Relaxed crystal structures

KLaFe2O6 (P4/mmm), relaxed in r2SCAN:
{"group": "P4/mmm", "cell": {"a": 3.833, "c": 7.679}, "sites": [["La", "1a", 0, 0, 0], ["K", "1b", 0, 0, 0.5], ["Fe", "2h", 0.5, 0.5, 0.2597], ["O", "1c", 0.5, 0.5, 0], ["O", "1d", 0.5, 0.5, 0.5], ["O", "4i", 0, 0.5, 0.2321]]}

CaLaCo2O6 (P21), relaxed in r2SCAN:
{"group": "P2_1", "cell": {"a": 5.335, "b": 5.345, "c": 7.461, "beta": 90.18}, "sites": [["Ca", "2a", 0.2139, 0, 0.251], ["La", "2a", 0.2684, 0.0102, 0.7462], ["Co", "2a", 0.252, 0.5063, 0.0004], ["Co", "2a", 0.2526, 0.5078, 0.4991], ["O", "2a", 0.0242, 0.2336, 0.5284], ["O", "2a", 0.0283, 0.2305, 0.9693], ["O", "2a", 0.2383, 0.5644, 0.7528], ["O", "2a", 0.2596, 0.4351, 0.2469], ["O", "2a", 0.4635, 0.7898, 0.0376], ["O", "2a", 0.4675, 0.7911, 0.4631]]}

NaLaCo2O6 (P21), relaxed in r2SCAN:
{"group": "P2_1", "cell": {"a": 5.306, "b": 5.329, "c": 7.563, "beta": 90.27}, "sites": [["Na", "2a", 0.244, 0, 0.249], ["La", "2a", 0.2545, 0.9958, 0.7578], ["Co", "2a", 0.2496, 0.4962, 0.9998], ["Co", "2a", 0.2496, 0.4967, 0.4995], ["O", "2a", 0.0096, 0.7766, 0.4902], ["O", "2a", 0.0449, 0.2017, 0.994], ["O", "2a", 0.2482, 0.5167, 0.7619], ["O", "2a", 0.252, 0.4722, 0.2383], ["O", "2a", 0.4532, 0.7917, 0.0173], ["O", "2a", 0.4914, 0.2175, 0.5077]]}

La3Fe2Mo2O12 (P1), relaxed in r2SCAN:
{"group": "P1", "cell": {"a": 5.531, "b": 5.527, "c": 7.913, "alpha": 89.92, "beta": 90.05, "gamma": 90.48}, "sites": [["La", "1a", 0.993, 0.03, 0.25], ["La", "1a", 0.4967, 0.5332, 0.2506], ["La", "1a", 0.0039, 0.9858, 0.7528], ["Fe", "1a", 0.9946, 0.5081, 0.9902], ["Fe", "1a", 0.4926, 0.0116, 0.5107], ["Mo", "1a", 0.4916, 0.0109, 0.9887], ["Mo", "1a", 0.9928, 0.5072, 0.513], ["O", "1a", 0.0646, 0.5062, 0.2555], ["O", "1a", 0.9364, 0.5044, 0.7448], ["O", "1a", 0.4291, 0.9903, 0.2465], ["O", "1a", 0.5547, 0.0248, 0.7534], ["O", "1a", 0.7157, 0.2747, 0.051], ["O", "1a", 0.2636, 0.7466, 0.9709], ["O", "1a", 0.7677, 0.7915, 0.0333], ["O", "1a", 0.2057, 0.2185, 0.98], ["O", "1a", 0.7269, 0.282, 0.4485], ["O", "1a", 0.2508, 0.739, 0.5285], ["O", "1a", 0.7721, 0.7791, 0.4642], ["O", "1a", 0.1962, 0.2227, 0.5209]]}

La3Fe2Re2O12 (P1), relaxed in r2SCAN:
{"group": "P1", "cell": {"a": 5.541, "b": 5.543, "c": 7.869, "alpha": 90.13, "beta": 89.95, "gamma": 91.21}, "sites": [["La", "1a", 0.993, 0.03, 0.25], ["La", "1a", 0.5016, 0.5335, 0.2506], ["La", "1a", 0.0015, 0.9821, 0.7517], ["Fe", "1a", 0.9969, 0.505, 0.9857], ["Fe", "1a", 0.4929, 0.0101, 0.5147], ["Re", "1a", 0.4917, 0.0067, 0.9926], ["Re", "1a", 0.9949, 0.5056, 0.5094], ["O", "1a", 0.0656, 0.501, 0.2568], ["O", "1a", 0.9377, 0.5054, 0.7451], ["O", "1a", 0.4318, 0.9911, 0.2456], ["O", "1a", 0.558, 0.0214, 0.7558], ["O", "1a", 0.7153, 0.274, 0.0508], ["O", "1a", 0.2676, 0.7375, 0.9729], ["O", "1a", 0.7693, 0.788, 0.0384], ["O", "1a", 0.1971, 0.2058, 0.98], ["O", "1a", 0.7253, 0.2833, 0.4507], ["O", "1a", 0.2597, 0.7318, 0.5278], ["O", "1a", 0.7765, 0.7825, 0.4626], ["O", "1a", 0.19, 0.2101, 0.5233]]}

LaFeReO6 (P1), relaxed in r2SCAN:
{"group": "P1", "cell": {"a": 5.426, "b": 5.427, "c": 5.467, "alpha": 119.68, "beta": 119.68, "gamma": 90.12}, "sites": [["La", "1a", 0, 0, 0], ["Fe", "1a", 0.7517, 0.2455, 0.499], ["Re", "1a", 0.2528, 0.7454, 0.4987], ["O", "1a", 0.0425, 0.0201, 0.4888], ["O", "1a", 0.4497, 0.4566, 0.4878], ["O", "1a", 0.5134, 0.9989, 0.9831], ["O", "1a", 0.5225, 0.9391, 0.4789], ["O", "1a", 0.9904, 0.5614, 0.5397], ["O", "1a", 0.994, 0.4849, 0.0147]]}

LaFeReO6 (C2/c), relaxed in r2SCAN:
{"group": "C2/c", "cell": {"a": 7.63, "b": 7.776, "c": 7.807, "beta": 90.02}, "sites": [["La", "4e", 0, 0.5031, 0.25], ["Fe", "4c", 0.25, 0.25, 0], ["Re", "4d", 0.25, 0.25, 0.5], ["O", "8f", 0.0071, 0.2411, 0.5345], ["O", "8f", 0.2154, 0.4945, 0.5006], ["O", "8f", 0.2168, 0.2491, 0.2603]]}

LaFeTcO6 (P1), relaxed in r2SCAN:
{"group": "P1", "cell": {"a": 5.398, "b": 5.398, "c": 5.457, "alpha": 119.63, "beta": 119.63, "gamma": 90.02}, "sites": [["La", "1a", 0, 0, 0], ["Fe", "1a", 0.7511, 0.2485, 0.4999], ["Tc", "1a", 0.2517, 0.7483, 0.4999], ["O", "1a", 0.0431, 0.0272, 0.4881], ["O", "1a", 0.446, 0.4538, 0.4854], ["O", "1a", 0.5027, 0.9947, 0.9859], ["O", "1a", 0.538, 0.9503, 0.5013], ["O", "1a", 0.9778, 0.5578, 0.5249], ["O", "1a", 1.0017, 0.4982, 0.014]]}

KLaRu2O6 (R32), relaxed in r2SCAN:
{"group": "R32", "cell": {"a": 5.587, "c": 13.431}, "sites": [["La", "3a", 0, 0, 0], ["K", "3b", 0, 0, 0.5], ["Ru", "6c", 0, 0, 0.2499], ["O", "9d", 0.5652, 0, 0], ["O", "9e", 0.4586, 0, 0.5]]}

BaLaRu2O6 (R32), relaxed in r2SCAN:
{"group": "R32", "cell": {"a": 5.683, "c": 13.617}, "sites": [["La", "3a", 0, 0, 0], ["Ba", "3b", 0, 0, 0.5], ["Ru", "6c", 0, 0, 0.2494], ["O", "9d", 0.5737, 0, 0], ["O", "9e", 0.4583, 0, 0.5]]}

RbLaRu2O6 (R32), relaxed in r2SCAN:
{"group": "R32", "cell": {"a": 5.615, "c": 13.594}, "sites": [["La", "3a", 0, 0, 0], ["Rb", "3b", 0, 0, 0.5], ["Ru", "6c", 0, 0, 0.25], ["O", "9d", 0.5636, 0, 0], ["O", "9e", 0.472, 0, 0.5]]}
